Relaxed crystal structures

V3GeH (P42/mmc), relaxed in r2SCAN:
{"group": "P4_2/mmc", "cell": {"a": 4.799, "c": 4.824}, "sites": [["V", "2e", 0, 0, 0.25], ["V", "4k", 0.2367, 0.5, 0.5], ["Ge", "2c", 0, 0.5, 0], ["H", "2f", 0.5, 0.5, 0.25]]}

YFeGeH (P4/nmm), relaxed in r2SCAN:
{"group": "P4/nmm", "origin": 2, "cell": {"a": 3.933, "c": 7.584}, "sites": [["Y", "2c", 0.25, 0.25, 0.655], ["Fe", "2a", 0.75, 0.25, 0], ["Ge", "2c", 0.25, 0.25, 0.1908], ["H", "2b", 0.75, 0.25, 0.5]]}

YFeGeH (P4/nmm), relaxed in PBEsol:
{"group": "P4/nmm", "origin": 2, "cell": {"a": 3.867, "c": 7.344}, "sites": [["Y", "2c", 0.25, 0.25, 0.6602], ["Fe", "2a", 0.75, 0.25, 0], ["Ge", "2c", 0.25, 0.25, 0.1832], ["H", "2b", 0.75, 0.25, 0.5]]}

LuVGe (I4/mmm), relaxed in r2SCAN:
{"group": "I4/mmm", "cell": {"a": 3.989, "c": 14.523}, "sites": [["Lu", "4e", 0, 0, 0.3326], ["V", "4c", 0, 0.5, 0], ["Ge", "4e", 0, 0, 0.1267]]}

Lu4V4GeSi3 (Amm2), relaxed in r2SCAN:
{"group": "Amm2", "cell": {"a": 5.377, "b": 5.377, "c": 14.86}, "sites": [["V", "8f", 0.2543, 0.2541, 0], ["Ge", "2a", 0, 0, 0.1205], ["Si", "2a", 0, 0, 0.8841], ["Si", "2b", 0.5, 0, 0.6192], ["Si", "2b", 0.5, 0, 0.3818], ["Lu", "2a", 0, 0, 0.3279], ["Lu", "2a", 0, 0, 0.6758], ["Lu", "2b", 0.5, 0, 0.8269], ["Lu", "2b", 0.5, 0, 0.1753]]}

ScVGe (P4/nmm), relaxed in r2SCAN:
{"group": "P4/nmm", "origin": 2, "cell": {"a": 3.753, "c": 7.25}, "sites": [["Sc", "2c", 0.25, 0.25, 0.6502], ["V", "2a", 0.75, 0.25, 0], ["Ge", "2c", 0.25, 0.25, 0.2474]]}

ErVGe (P4/nmm), relaxed in r2SCAN:
{"group": "P4/nmm", "origin": 2, "cell": {"a": 3.86, "c": 7.588}, "sites": [["Er", "2c", 0.25, 0.25, 0.6519], ["V", "2a", 0.75, 0.25, 0], ["Ge", "2c", 0.25, 0.25, 0.2299]]}

ScVGe (P-62m), relaxed in PBEsol:
{"group": "P-62m", "cell": {"a": 6.651, "c": 3.953}, "sites": [["Sc", "3g", 0.5896, 0, 0.5], ["V", "3f", 0.2215, 0, 0], ["Ge", "2c", "1/3", "2/3", 0], ["Ge", "1b", 0, 0, 0.5]]}

Y2V2Ge2C (I4/mmm), relaxed in PBEsol:
{"group": "I4/mmm", "cell": {"a": 4.005, "c": 14.702}, "sites": [["Y", "4e", 0, 0, 0.3339], ["V", "4c", 0, 0.5, 0], ["Ge", "4e", 0, 0, 0.1208], ["C", "2b", 0, 0, 0.5]]}

LuSc2V3Ge3 (Immm), relaxed in r2SCAN:
{"group": "Immm", "cell": {"a": 11.679, "b": 3.903, "c": 14.399}, "sites": [["Lu", "4i", 0, 0, 0.3315], ["Sc", "8m", 0.3342, 0, 0.3313], ["V", "4e", 0.1631, 0, 0], ["V", "2b", 0, 0.5, 0.5], ["V", "2d", 0.5, 0, 0.5], ["V", "4f", 0.3255, 0.5, 0], ["Ge", "4i", 0, 0, 0.1296], ["Ge", "8m", 0.3289, 0, 0.1288]]}

LuScV2Ge2 (I4mm), relaxed in r2SCAN:
{"group": "I4mm", "cell": {"a": 3.927, "c": 14.426}, "sites": [["Lu", "2a", 0, 0, 0.3305], ["Sc", "2a", 0, 0, 0.6665], ["V", "4b", 0, 0.5, 0.002], ["Ge", "2a", 0, 0, 0.1297], ["Ge", "2a", 0, 0, 0.8733]]}

MgZrV2Ge2 (I4mm), relaxed in PBEsol:
{"group": "I4mm", "cell": {"a": 3.734, "c": 14.174}, "sites": [["Zr", "2a", 0, 0, 0.329], ["Mg", "2a", 0, 0, 0.6776], ["V", "4b", 0, 0.5, 0.0067], ["Ge", "2a", 0, 0, 0.135], ["Ge", "2a", 0, 0, 0.8806]]}

Sc4V4SnGe3 (Amm2), relaxed in r2SCAN:
{"group": "Amm2", "cell": {"a": 5.385, "b": 5.384, "c": 14.708}, "sites": [["V", "8f", 0.2614, 0.2602, 0], ["Sn", "2a", 0, 0, 0.1297], ["Ge", "2a", 0, 0, 0.8795], ["Ge", "2b", 0.5, 0, 0.6291], ["Ge", "2b", 0.5, 0, 0.3728], ["Sc", "2a", 0, 0, 0.3338], ["Sc", "2a", 0, 0, 0.6795], ["Sc", "2b", 0.5, 0, 0.8297], ["Sc", "2b", 0.5, 0, 0.1776]]}

Sc2V2SnGe (I4mm), relaxed in PBEsol:
{"group": "I4mm", "cell": {"a": 3.804, "c": 14.819}, "sites": [["Sc", "2a", 0, 0, 0.335], ["Sc", "2a", 0, 0, 0.6844], ["V", "4b", 0, 0.5, -0.002], ["Sn", "2a", 0, 0, 0.1323], ["Ge", "2a", 0, 0, 0.8765]]}

MgCoGeH (P4/nmm), no spin, relaxed in r2SCAN:
{"group": "P4/nmm", "origin": 2, "cell": {"a": 3.738, "c": 7.145}, "sites": [["Mg", "2c", 0.25, 0.25, 0.6407], ["Co", "2a", 0.75, 0.25, 0], ["Ge", "2c", 0.25, 0.25, 0.1835], ["H", "2b", 0.75, 0.25, 0.5]]}

Lu3Sc3V6Ge5Si (Imm2), relaxed in r2SCAN:
{"group": "Imm2", "cell": {"a": 11.733, "b": 3.913, "c": 14.431}, "sites": [["Lu", "2a", 0, 0, 0.3305], ["Lu", "4c", 0.3355, 0, 0.3313], ["Sc", "2a", 0, 0, 0.6684], ["Sc", "4c", 0.333, 0, 0.6674], ["V", "4c", 0.1661, 0, 0.0015], ["V", "2b", 0, 0.5, 0.5022], ["V", "2b", 0, 0.5, 0.0009], ["V", "4c", 0.1661, 0, 0.5021], ["Ge", "2a", 0, 0, 0.1295], ["Ge", "4c", 0.3333, 0, 0.1299], ["Si", "2a", 0, 0, 0.8779], ["Ge", "4c", 0.3329, 0, 0.8733]]}
